Relaxed structures from a DFT study of a proton bound to O at the 180° domain wall on (010) in polar orthorhombic (Pca21) HfO2

They can include metastable forms and reference structures, such as a clean host or a free molecule. Learned potentials proposed many of the starting structures, and made any amorphous part.

The defect with the wall at one place (HHf56O112, charge +1), relaxed in r2SCAN+rVV10:
169
Lattice="5.0433 5.2312 0 -5.0433 5.2312 0 0.0001 0.0002 35.0619" pbc="T T T"
O -1.27 1.368 0.232
O -3.791 6.481 0.231
O 1.252 6.481 0.232
O -1.27 6.599 0.232
Hf 0.03 2.797 1.157
Hf -2.491 5.05 1.156
Hf 2.552 5.05 1.156
Hf 0.03 8.028 1.157
O -3.136 3.278 2.11
O 1.907 3.278 2.11
O -0.615 4.566 2.111
O -0.615 9.798 2.11
O -0.602 1.947 2.889
O -3.125 5.896 2.889
O 1.918 5.896 2.889
O -0.602 7.179 2.889
Hf 0.055 0.174 3.838
Hf 0.055 5.405 3.838
Hf -2.466 7.668 3.837
Hf 2.577 7.668 3.837
O -1.209 3.854 4.789
O -3.731 3.986 4.789
O 1.312 3.986 4.789
O -1.209 9.085 4.789
O 1.318 1.371 5.221
O -1.204 6.468 5.221
O 3.839 6.469 5.221
O 1.318 6.602 5.221
Hf 0.059 2.787 6.154
Hf -2.462 5.05 6.153
Hf 2.581 5.05 6.152
Hf 0.059 8.018 6.154
O -3.116 3.278 7.121
O 1.928 3.278 7.12
O -0.595 4.557 7.121
O -0.595 9.789 7.12
O -0.592 1.947 7.9
O -3.114 5.887 7.9
O 1.929 5.887 7.899
O -0.592 7.178 7.901
Hf 0.055 0.174 8.834
Hf 0.055 5.405 8.836
Hf -2.466 7.659 8.834
Hf 2.577 7.658 8.834
O 1.283 3.86 9.778
O -1.238 3.97 9.78
O 3.805 3.972 9.777
O 1.283 9.091 9.779
O 1.312 1.362 10.235
O -1.211 6.467 10.236
O 3.833 6.469 10.235
O 1.312 6.593 10.235
Hf 0.012 2.785 11.133
Hf -2.515 5.042 11.132
Hf 2.534 5.043 11.135
Hf 0.01 8.018 11.136
O -1.855 3.279 12.118
O 0.665 4.548 12.118
O -4.386 4.553 12.117
O -1.865 8.502 12.112
O 0.639 1.941 12.894
O -1.888 5.878 12.896
O 3.165 5.881 12.894
O 0.641 7.17 12.887
Hf -0.012 0.169 13.824
Hf -0.026 5.394 13.808
Hf -2.543 7.662 13.815
Hf 2.513 7.66 13.813
O 1.252 3.836 14.806
O -1.251 3.973 14.815
O 3.776 3.978 14.788
O 1.268 9.075 14.783
O -1.285 1.372 15.231
O -3.806 6.466 15.244
O 1.233 6.452 15.207
O -1.286 6.609 15.217
Hf -2.522 5.057 16.142
Hf 2.491 5.052 16.107
Hf 0.002 7.998 16.121
Hf -0.015 2.78 16.178
O 0.651 9.778 17.091
O -1.851 3.302 17.163
O 0.665 4.521 17.152
O -1.815 8.57 17.159
O -1.878 5.928 17.872
O 3.121 5.914 17.867
O 0.659 7.183 17.883
O 0.655 1.889 17.993
Hf 4.89 5.329 18.727
Hf -2.53 7.703 18.799
Hf -0.013 5.424 18.855
Hf 2.499 7.705 18.862
O 1.205 3.913 19.802
O -1.316 4.007 19.832
O 3.717 3.991 19.827
O 1.207 9.189 19.787
O -1.19 1.373 20.202
O 1.274 6.536 20.246
O -1.247 6.611 20.191
O 1.452 1.546 20.621
Hf -0.106 2.876 21.249
Hf -2.559 4.986 21.24
Hf 2.471 5.086 21.191
H -2.929 7.301 21.186
Hf -0.047 8.027 21.196
O 3.038 3.222 22.104
O 0.584 9.811 22.144
O -1.962 3.273 22.175
O 0.583 4.615 22.157
O -1.943 5.921 22.914
O 3.113 5.903 22.909
O 0.583 7.194 22.916
O 0.52 2.003 22.989
Hf -0.07 0.193 23.901
Hf -0.078 5.425 23.917
Hf -2.61 7.69 23.938
Hf 2.443 7.666 23.942
O 1.181 3.872 24.849
O -1.342 4.003 24.832
O 3.701 4.002 24.819
O 1.183 9.089 24.839
O -3.841 6.476 25.267
O 1.195 6.477 25.258
O -1.326 6.62 25.259
O 3.715 6.607 25.27
Hf -0.072 2.798 26.24
Hf -2.591 5.064 26.24
Hf 2.454 5.063 26.242
Hf -0.071 8.033 26.239
O -1.915 3.299 27.183
O 3.13 3.302 27.181
O 0.607 4.56 27.189
O 0.606 9.793 27.185
O 0.622 1.938 27.925
O -1.898 5.924 27.925
O 3.143 5.921 27.931
O 0.624 7.169 27.922
Hf -0.054 0.18 28.922
Hf -0.054 5.411 28.921
Hf -2.576 7.68 28.921
Hf 2.468 7.68 28.921
O -1.318 4.002 29.85
O 3.726 4.002 29.849
O 1.204 3.856 29.851
O 1.204 9.087 29.85
O -1.308 1.383 30.276
O -3.829 6.475 30.273
O 1.214 6.475 30.274
O -1.309 6.615 30.274
Hf -0.053 2.797 31.241
Hf -2.575 5.06 31.24
Hf 2.469 5.06 31.24
Hf -0.053 8.027 31.241
O -1.915 3.286 32.181
O 3.129 3.286 32.181
O 0.608 4.57 32.181
O 0.607 9.801 32.18
O 0.625 1.952 32.956
O -1.896 5.901 32.956
O 3.147 5.901 32.957
O 0.625 7.184 32.957
Hf -0.022 0.183 33.921
Hf -0.022 5.414 33.922
Hf -2.543 7.668 33.921
Hf 2.5 7.668 33.921
O -1.242 3.864 34.836
O -3.764 3.985 34.837
O 1.279 3.985 34.837
O -1.242 9.096 34.836

The defect with the wall at one place (HHf56O112, charge +1), relaxed in r2SCAN+rVV10:
169
Lattice="5.0433 5.2312 0 -5.0433 5.2312 0 0.0001 0.0002 35.0619" pbc="T T T"
O -1.242 1.385 0.221
O -3.764 6.49 0.219
O 1.278 6.491 0.219
O -1.243 6.614 0.22
Hf 0.062 2.809 1.117
Hf -2.465 5.067 1.118
Hf 2.58 5.066 1.121
Hf 0.056 8.041 1.12
O -3.118 3.304 2.102
O 1.933 3.299 2.101
O -0.598 4.573 2.103
O -0.588 9.813 2.096
O -0.565 1.974 2.881
O -3.092 5.911 2.879
O 1.949 5.913 2.872
O -0.575 7.202 2.879
Hf 0.09 0.19 3.8
Hf 0.078 5.423 3.797
Hf -2.441 7.683 3.809
Hf 2.615 7.69 3.793
O -1.202 3.879 4.799
O -3.705 4.016 4.791
O 1.322 4.008 4.768
O -1.187 9.106 4.772
O -1.168 1.244 5.202
O -1.169 6.479 5.215
O -3.691 6.617 5.229
O 1.357 6.632 5.192
Hf 0.069 2.796 6.126
Hf 2.587 5.085 6.105
Hf 0.099 8.031 6.092
Hf -2.438 5.073 6.162
O -3.118 3.331 7.137
O 1.941 3.306 7.076
O -0.602 4.55 7.148
O -0.637 9.747 7.142
O -0.575 1.925 7.858
O 1.93 5.901 7.868
O -0.533 7.17 7.852
O -3.109 5.962 7.978
Hf -2.304 7.753 8.715
Hf 0.076 0.149 8.783
Hf 0.09 5.379 8.846
Hf 2.603 7.66 8.84
O -1.138 3.846 9.817
O -3.659 3.941 9.788
O 1.381 3.894 9.772
O -1.129 9.093 9.811
O -1.263 6.479 10.188
O 1.315 6.548 10.231
O 3.837 6.474 10.177
O -3.904 6.309 10.604
H 0.476 0.553 11.167
Hf 0.103 2.867 11.225
Hf -2.347 4.977 11.235
Hf 2.636 5.057 11.181
Hf 0.118 7.998 11.175
O -3.038 3.238 12.143
O 2.004 3.274 12.13
O -0.452 9.86 12.091
O -0.493 4.58 12.161
O -0.512 1.932 12.9
O 2.006 5.89 12.901
O -0.524 7.181 12.895
O -2.976 5.85 12.975
Hf 0.155 0.163 13.923
Hf 0.146 5.418 13.928
Hf -2.385 7.66 13.886
Hf 2.667 7.659 13.902
O -1.113 3.85 14.818
O -3.637 3.981 14.835
O 1.406 3.995 14.824
O -1.112 9.082 14.805
O -1.129 1.232 15.244
O 1.393 6.607 15.244
O -1.127 6.477 15.255
O -3.657 6.608 15.252
Hf 0.137 2.789 16.225
Hf -2.383 5.055 16.225
Hf 2.66 5.051 16.225
Hf 0.135 8.021 16.227
O -3.062 3.293 17.174
O 1.982 3.292 17.171
O -0.54 4.554 17.169
O -0.542 9.782 17.166
O -0.556 1.929 17.91
O -3.077 5.915 17.91
O 1.965 5.915 17.907
O -0.554 7.163 17.916
Hf 0.121 0.173 18.906
Hf 0.121 5.404 18.906
Hf -2.401 7.673 18.907
Hf 2.642 7.673 18.906
O -1.137 3.851 19.835
O -3.659 3.997 19.836
O 1.385 3.997 19.835
O -1.137 9.083 19.834
O -1.146 1.238 20.259
O -1.147 6.47 20.261
O -3.669 6.609 20.258
O 1.375 6.609 20.259
Hf 0.12 2.793 21.225
Hf -2.401 5.056 21.226
Hf 2.642 5.057 21.226
Hf 0.12 8.024 21.225
O -3.062 3.283 22.166
O 1.982 3.283 22.165
O -0.539 4.567 22.165
O -0.539 9.799 22.165
O -0.558 1.952 22.941
O -3.079 5.901 22.941
O 1.964 5.9 22.941
O -0.558 7.184 22.941
Hf 0.089 0.185 23.905
Hf 0.09 5.416 23.905
Hf -2.432 7.67 23.906
Hf 2.611 7.67 23.907
O 1.31 3.868 24.822
O -1.212 3.989 24.821
O 3.832 3.989 24.821
O 1.31 9.099 24.822
O -1.184 1.254 25.279
O -1.184 6.485 25.279
O -3.706 6.603 25.278
O 1.337 6.603 25.278
Hf 0.038 2.803 26.203
Hf -2.484 5.056 26.204
Hf 2.559 5.056 26.204
Hf 0.038 8.034 26.203
O -1.839 3.286 27.157
O -4.361 4.574 27.157
O 0.682 4.574 27.157
O -1.839 8.518 27.157
O 0.671 1.957 27.935
O -1.851 5.905 27.936
O 3.192 5.905 27.936
O 0.671 7.188 27.935
Hf 0.013 0.185 28.884
Hf 0.013 5.416 28.884
Hf -2.508 7.679 28.885
Hf 2.535 7.679 28.885
O 1.278 3.867 29.835
O -1.244 3.999 29.835
O 3.799 3.999 29.835
O 1.278 9.098 29.835
O -1.249 1.384 30.267
O -3.771 6.482 30.268
O 1.273 6.482 30.267
O -1.248 6.615 30.267
Hf 0.01 2.803 31.2
Hf -2.512 5.065 31.2
Hf 2.531 5.066 31.2
Hf 0.01 8.034 31.199
O -1.858 3.295 32.167
O -4.38 4.575 32.167
O 0.663 4.574 32.167
O -1.858 8.526 32.166
O 0.661 1.966 32.946
O -1.861 5.906 32.946
O 3.182 5.905 32.947
O 0.661 7.197 32.946
Hf 0.013 0.193 33.881
Hf 0.014 5.426 33.881
Hf -2.508 7.679 33.881
Hf 2.535 7.679 33.882
O -1.215 3.882 34.826
O -3.736 3.993 34.824
O 1.307 3.993 34.825
O -1.214 9.111 34.824

The defect with the wall at one place (HHf56O112, charge +1), relaxed in r2SCAN+rVV10:
169
Lattice="5.0433 5.2312 0 -5.0433 5.2312 0 0.0001 0.0002 35.0619" pbc="T T T"
O -1.27 1.365 0.232
O -3.791 6.474 0.231
O 1.252 6.474 0.23
O -1.27 6.597 0.231
Hf 0.031 2.792 1.144
Hf -2.49 5.046 1.143
Hf 2.553 5.046 1.143
Hf 0.031 8.023 1.143
O -3.136 3.276 2.11
O 1.907 3.276 2.111
O -0.615 4.56 2.11
O -0.616 9.791 2.111
O -0.597 1.946 2.889
O -3.12 5.889 2.888
O 1.924 5.889 2.888
O -0.597 7.176 2.889
Hf 0.059 0.17 3.824
Hf 0.06 5.401 3.825
Hf -2.462 7.663 3.824
Hf 2.58 7.663 3.824
O -1.21 3.851 4.788
O -3.732 3.981 4.787
O 1.312 3.98 4.789
O -1.209 9.081 4.79
O -1.198 6.462 5.221
O 3.846 6.463 5.22
O -3.718 6.598 5.222
O 1.324 6.597 5.221
Hf 0.061 2.781 6.138
Hf -2.463 5.047 6.14
Hf 2.585 5.046 6.141
Hf 0.062 8.013 6.142
O -3.11 3.272 7.115
O 1.926 3.278 7.122
O -0.6 4.546 7.122
O -0.589 9.783 7.123
O -0.58 1.942 7.899
O -3.107 5.879 7.907
O 1.937 5.879 7.901
O -0.589 7.172 7.896
Hf 0.064 0.17 8.83
Hf 0.057 5.398 8.817
Hf -2.466 7.654 8.823
Hf 2.593 7.657 8.818
O 1.284 3.853 9.783
O -1.218 3.956 9.795
O 3.808 3.962 9.768
O 1.299 9.085 9.764
O -1.204 6.463 10.229
O 3.84 6.464 10.241
O 1.317 6.591 10.222
O 1.319 1.371 10.259
Hf -2.498 5.045 11.13
Hf 2.516 5.046 11.093
Hf 0.024 8.006 11.108
Hf 0.012 2.788 11.164
O -1.858 3.28 12.131
O 0.654 4.541 12.118
O -4.403 4.567 12.057
O -1.832 8.546 12.12
O -1.893 5.91 12.881
O 3.11 5.897 12.874
O 0.644 7.199 12.89
O 0.647 1.903 12.996
Hf 4.903 5.335 13.718
Hf -0.006 5.426 13.843
Hf -2.522 7.698 13.786
Hf 2.507 7.701 13.848
O 1.216 3.919 14.782
O -1.306 3.998 14.813
O 3.729 3.982 14.804
O 1.219 9.196 14.766
O -1.18 1.366 15.194
O 1.286 6.541 15.236
O -1.236 6.603 15.186
O 1.464 1.55 15.606
Hf -0.097 2.877 16.233
Hf -2.547 4.986 16.222
Hf 2.483 5.085 16.172
H -2.918 7.303 16.173
Hf -0.036 8.026 16.178
O 3.043 3.222 17.085
O 0.589 4.616 17.139
O 0.592 9.812 17.126
O -1.954 3.272 17.157
O -1.939 5.92 17.899
O 3.117 5.902 17.894
O 0.586 7.195 17.901
O 0.526 2.002 17.973
Hf -0.063 0.193 18.884
Hf -0.072 5.425 18.9
Hf -2.604 7.69 18.922
Hf 2.449 7.666 18.925
O 1.187 3.872 19.832
O -1.336 4.003 19.815
O 3.707 4.001 19.801
O 1.189 9.089 19.822
O -3.835 6.476 20.249
O 1.202 6.477 20.241
O -1.319 6.62 20.242
O -1.321 1.375 20.252
Hf -0.066 2.798 21.223
Hf -2.586 5.064 21.223
Hf 2.459 5.063 21.224
Hf -0.066 8.033 21.222
O -1.908 3.3 22.168
O 3.137 3.303 22.165
O 0.615 4.559 22.173
O 0.613 9.791 22.17
O 0.626 1.937 22.907
O -1.894 5.925 22.906
O 3.147 5.922 22.912
O 0.628 7.168 22.904
Hf -0.053 0.178 23.904
Hf -0.053 5.41 23.904
Hf -2.575 7.681 23.903
Hf 2.469 7.681 23.904
O 1.203 3.851 24.84
O -1.319 4.007 24.838
O 3.724 4.006 24.838
O 1.202 9.083 24.839
O -1.307 1.39 25.255
O -3.828 6.469 25.253
O 1.214 6.469 25.253
O -1.308 6.621 25.253
Hf -0.05 2.793 26.227
Hf -2.572 5.064 26.226
Hf 2.471 5.063 26.227
Hf -0.051 8.024 26.227
O -1.891 3.301 27.186
O 3.152 3.301 27.186
O 0.631 4.555 27.186
O 0.631 9.786 27.185
O 0.641 1.934 27.922
O -1.88 5.919 27.922
O 3.163 5.919 27.922
O 0.641 7.165 27.922
Hf -0.04 0.175 28.907
Hf -0.039 5.407 28.907
Hf -2.561 7.677 28.906
Hf 2.482 7.676 28.906
O 1.221 3.852 29.85
O -1.3 3.998 29.85
O 1.221 9.083 29.85
O 3.743 3.998 29.85
O -1.299 1.38 30.272
O -3.82 6.47 30.273
O 1.223 6.47 30.272
O -1.299 6.611 30.273
Hf -0.041 2.792 31.226
Hf -2.563 5.056 31.225
Hf 2.481 5.056 31.225
Hf -0.041 8.023 31.226
O -1.903 3.283 32.18
O 3.14 3.283 32.18
O 0.619 4.563 32.18
O 0.619 9.794 32.18
O 0.629 1.95 32.956
O -1.892 5.895 32.956
O 3.151 5.895 32.956
O 0.629 7.181 32.956
Hf -0.019 0.179 33.907
Hf -0.019 5.41 33.907
Hf -2.54 7.664 33.907
Hf 2.503 7.664 33.907
O -1.242 3.862 34.836
O -3.764 3.978 34.836
O 1.279 3.978 34.836
O -1.242 9.094 34.836

The defect with the wall at one place (HHf56O112, charge +1), relaxed in r2SCAN+rVV10:
169
Lattice="5.0433 5.2312 0 -5.0433 5.2312 0 0.0001 0.0002 35.0619" pbc="T T T"
O -1.28 1.37 0.231
O -3.803 6.48 0.232
O 1.24 6.48 0.231
O -1.28 6.601 0.23
Hf 0.018 2.799 1.143
Hf -2.503 5.054 1.145
Hf 2.54 5.054 1.144
Hf 0.018 8.03 1.143
O -3.155 3.288 2.113
O 1.888 3.288 2.113
O -0.632 4.568 2.113
O -0.632 9.799 2.113
O -0.617 1.957 2.888
O -3.138 5.901 2.889
O 1.906 5.901 2.889
O -0.618 7.188 2.888
Hf 0.04 0.183 3.824
Hf 0.041 5.415 3.825
Hf -2.48 7.677 3.825
Hf 2.562 7.677 3.826
O -1.231 3.862 4.797
O -3.752 4.001 4.795
O 1.291 4.001 4.797
O -1.231 9.093 4.795
O 1.304 1.391 5.218
O -1.218 6.472 5.219
O 3.826 6.474 5.22
O 1.303 6.623 5.218
Hf 0.037 2.796 6.144
Hf -2.489 5.07 6.144
Hf 2.557 5.069 6.147
Hf 0.033 8.029 6.144
O -3.174 3.317 7.147
O 1.876 3.313 7.146
O -0.653 4.551 7.146
O -0.645 9.788 7.146
O -0.627 1.954 7.888
O -3.154 5.922 7.886
O 1.887 5.924 7.88
O -0.637 7.182 7.883
Hf 0.05 0.183 8.829
Hf 0.038 5.417 8.82
Hf -2.48 7.682 8.832
Hf 2.573 7.691 8.821
O -1.237 3.872 9.825
O -3.742 4.015 9.824
O 1.287 4.008 9.799
O -1.224 9.094 9.809
O -1.205 6.473 10.233
O 3.839 6.475 10.228
O 1.318 6.63 10.22
O 1.319 1.388 10.253
Hf 2.554 5.08 11.13
Hf 0.056 8.02 11.132
Hf 0.041 2.801 11.151
Hf -2.47 5.073 11.183
O 1.915 3.301 12.114
O -0.645 9.782 12.145
O -3.147 3.321 12.162
O -0.623 4.563 12.162
O -0.589 1.944 12.899
O 1.933 5.907 12.897
O -0.586 7.196 12.892
O -3.139 5.925 13.003
Hf 0.03 0.133 13.791
Hf -2.407 7.723 13.781
Hf 2.597 7.676 13.839
Hf 0.075 5.395 13.865
O -3.764 3.905 14.803
O -1.244 3.948 14.808
O 1.272 3.88 14.778
O 3.805 3.964 14.802
O -1.105 1.222 15.241
O -1.156 6.43 15.237
O 1.37 6.626 15.249
O -3.499 6.795 15.548
Hf -0.049 2.844 16.239
Hf -2.483 4.959 16.212
Hf 2.537 5.063 16.166
H -2.86 7.328 16.154
Hf 0.018 7.999 16.18
O 0.618 4.593 17.124
O -1.982 8.405 17.056
O 0.63 9.782 17.131
O -1.899 3.235 17.157
O -1.915 5.88 17.918
O 3.14 5.859 17.906
O 0.615 7.17 17.915
O 0.574 1.96 17.957
Hf -0.026 0.158 18.883
Hf -0.039 5.395 18.898
Hf 2.481 7.637 18.924
Hf -2.567 7.653 18.919
O 1.219 3.842 19.824
O -1.303 3.972 19.817
O 3.74 3.967 19.795
O 1.223 9.062 19.825
O 1.234 6.45 20.245
O -3.802 6.452 20.247
O -1.285 6.589 20.247
O -1.288 1.347 20.25
Hf -0.037 2.774 21.22
Hf -2.555 5.038 21.223
Hf 2.49 5.036 21.221
Hf -0.035 8.006 21.221
O -1.879 3.276 22.169
O 0.642 4.536 22.171
O -1.879 8.509 22.163
O 0.639 9.769 22.169
O 0.65 1.915 22.906
O -1.872 5.903 22.908
O 3.169 5.901 22.909
O 0.651 7.146 22.905
Hf -0.033 0.159 23.902
Hf -0.032 5.389 23.901
Hf -2.555 7.662 23.902
Hf 2.489 7.661 23.903
O 1.222 3.833 24.839
O -1.301 3.989 24.839
O 3.742 3.989 24.837
O 1.221 9.065 24.838
O -1.289 1.371 25.254
O -3.811 6.453 25.253
O 1.232 6.452 25.253
O -1.29 6.603 25.253
Hf -0.036 2.779 26.225
Hf -2.557 5.048 26.226
Hf 2.486 5.047 26.226
Hf -0.036 8.01 26.224
O -1.878 3.287 27.186
O 3.166 3.287 27.186
O 0.643 4.542 27.186
O 0.643 9.773 27.185
O 0.65 1.922 27.922
O -1.873 5.909 27.922
O 3.17 5.909 27.922
O 0.65 7.154 27.922
Hf -0.033 0.166 28.905
Hf -0.033 5.397 28.905
Hf -2.555 7.668 28.906
Hf 2.488 7.668 28.906
O -1.297 3.992 29.85
O 3.746 3.992 29.85
O 1.225 9.076 29.85
O 1.225 3.845 29.85
O -1.295 1.373 30.272
O -3.818 6.464 30.273
O 1.226 6.464 30.273
O -1.295 6.605 30.272
Hf -0.04 2.788 31.224
Hf -2.562 5.052 31.225
Hf 2.482 5.052 31.225
Hf -0.04 8.02 31.224
O -1.904 3.28 32.18
O 3.139 3.28 32.18
O 0.616 4.562 32.18
O 0.616 9.793 32.18
O 0.624 1.949 32.956
O -1.899 5.896 32.956
O 3.144 5.895 32.956
O 0.624 7.181 32.956
Hf -0.027 0.181 33.905
Hf -0.027 5.412 33.905
Hf -2.548 7.667 33.907
Hf 2.495 7.667 33.907
O -1.253 3.867 34.838
O -3.774 3.983 34.837
O 1.269 3.983 34.837
O -1.253 9.099 34.838

The defect with the wall at one place (HHf56O112, charge +1), relaxed in r2SCAN+rVV10:
169
Lattice="5.0433 5.2312 0 -5.0433 5.2312 0 0.0001 0.0002 35.0619" pbc="T T T"
O -1.215 1.374 0.229
O -3.737 6.483 0.231
O 1.306 6.483 0.231
O -1.215 6.605 0.23
Hf 0.086 2.803 1.139
Hf -2.435 5.057 1.141
Hf 2.608 5.057 1.141
Hf 0.086 8.033 1.141
O -3.084 3.291 2.112
O 1.958 3.291 2.111
O -0.562 4.571 2.112
O -0.561 9.803 2.111
O -0.544 1.959 2.886
O -3.063 5.905 2.887
O 1.981 5.904 2.888
O -0.542 7.191 2.887
Hf 0.117 0.189 3.82
Hf 0.117 5.416 3.822
Hf -2.405 7.681 3.822
Hf 2.641 7.68 3.822
O -1.152 3.862 4.794
O -3.673 4.005 4.793
O 1.369 4.004 4.795
O -1.152 9.1 4.792
O -1.138 1.246 5.221
O -1.139 6.479 5.217
O -3.662 6.626 5.215
O 1.383 6.627 5.217
Hf 0.116 2.799 6.148
Hf -2.405 5.073 6.14
Hf 2.636 5.073 6.144
Hf 0.118 8.038 6.132
O -3.091 3.321 7.149
O 1.96 3.315 7.142
O -0.557 4.564 7.134
O -0.567 9.788 7.15
O -0.547 1.954 7.898
O -3.068 5.923 7.875
O 1.977 5.929 7.881
O -0.542 7.189 7.877
Hf 0.134 0.184 8.832
Hf 0.126 5.438 8.814
Hf -2.369 7.686 8.815
Hf 2.641 7.691 8.828
O -1.141 3.886 9.777
O -3.658 4.021 9.836
O 1.388 4.021 9.791
O -1.138 9.103 9.828
O -1.119 6.476 10.233
O -3.63 6.638 10.205
O 1.396 6.638 10.229
O -1.117 1.266 10.264
Hf 0.16 2.84 11.029
Hf -2.389 5.076 11.185
Hf 2.643 5.077 11.18
Hf 0.129 8.036 11.172
O -3.091 3.316 12.193
O 1.954 3.309 12.156
O -0.539 4.525 12.156
O -0.572 9.83 12.185
O -0.489 2.008 12.915
O -3.083 5.907 12.901
O 1.973 5.936 12.902
O -0.545 7.176 12.898
H -0.174 2.741 13.473
Hf -4.913 5.326 13.922
Hf 0.104 5.413 13.873
Hf -2.398 7.665 13.865
Hf 2.522 7.673 13.928
O -1.141 3.795 14.789
O 1.365 3.987 14.805
O -1.145 9.044 14.848
O -3.677 3.981 14.858
O -1.171 6.436 15.238
O 3.867 6.439 15.194
O -3.694 6.606 15.232
O 1.331 6.596 15.268
Hf 0.109 2.766 16.245
Hf 2.62 5.039 16.219
Hf -2.408 5.051 16.245
Hf 0.082 7.997 16.263
O -3.088 3.266 17.163
O 1.955 3.266 17.158
O -0.565 4.546 17.151
O -0.571 9.784 17.164
O -0.598 1.921 17.924
O -3.12 5.891 17.922
O 1.924 5.885 17.922
O -0.607 7.15 17.939
Hf 0.056 0.159 18.923
Hf 0.061 5.388 18.922
Hf 2.578 7.647 18.916
Hf -2.468 7.652 18.925
O 1.275 3.843 19.817
O -1.246 3.969 19.811
O 3.796 3.969 19.816
O 1.275 9.073 19.815
O -1.218 6.466 20.272
O 3.826 6.466 20.27
O -3.739 6.577 20.268
O 1.303 6.575 20.267
Hf 0.009 2.78 21.223
Hf -2.51 5.034 21.223
Hf 2.533 5.035 21.225
Hf 0.011 8.011 21.221
O -1.861 3.263 22.152
O -4.385 4.554 22.152
O 0.658 4.554 22.152
O -1.862 8.495 22.153
O 0.664 1.931 22.927
O -1.86 5.888 22.928
O 3.185 5.89 22.928
O 0.665 7.162 22.927
Hf 0.005 0.162 23.904
Hf 0.004 5.394 23.903
Hf -2.517 7.66 23.905
Hf 2.526 7.66 23.905
O 1.264 3.841 24.835
O -1.258 3.984 24.835
O 3.785 3.985 24.835
O 1.264 9.072 24.836
O -1.247 1.37 25.258
O -3.769 6.457 25.258
O 1.274 6.457 25.258
O -1.247 6.601 25.258
Hf 0.009 2.781 26.223
Hf -2.512 5.049 26.224
Hf 2.531 5.049 26.224
Hf 0.009 8.012 26.223
O -1.833 3.289 27.184
O -4.355 4.544 27.184
O 0.688 4.544 27.184
O -1.833 8.52 27.184
O 0.696 1.927 27.923
O -1.827 5.909 27.924
O 3.216 5.908 27.924
O 0.696 7.158 27.923
Hf 0.017 0.169 28.904
Hf 0.017 5.4 28.904
Hf -2.505 7.669 28.905
Hf 2.539 7.669 28.905
O 1.279 3.848 29.849
O -1.244 3.993 29.849
O 3.8 3.993 29.849
O 1.279 9.079 29.849
O -1.242 1.376 30.272
O -3.764 6.466 30.272
O 1.279 6.466 30.272
O -1.242 6.607 30.272
Hf 0.016 2.79 31.222
Hf -2.506 5.055 31.224
Hf 2.538 5.055 31.224
Hf 0.016 8.021 31.222
O -1.846 3.284 32.179
O -4.369 4.564 32.179
O 0.674 4.564 32.179
O -1.846 8.515 32.179
O 0.684 1.953 32.955
O -1.838 5.897 32.955
O 3.205 5.897 32.955
O 0.685 7.184 32.955
Hf 0.037 0.184 33.904
Hf 0.037 5.415 33.903
Hf -2.485 7.669 33.905
Hf 2.558 7.669 33.905
O -1.187 3.87 34.836
O -3.708 3.986 34.835
O 1.335 3.986 34.835
O -1.187 9.101 34.836
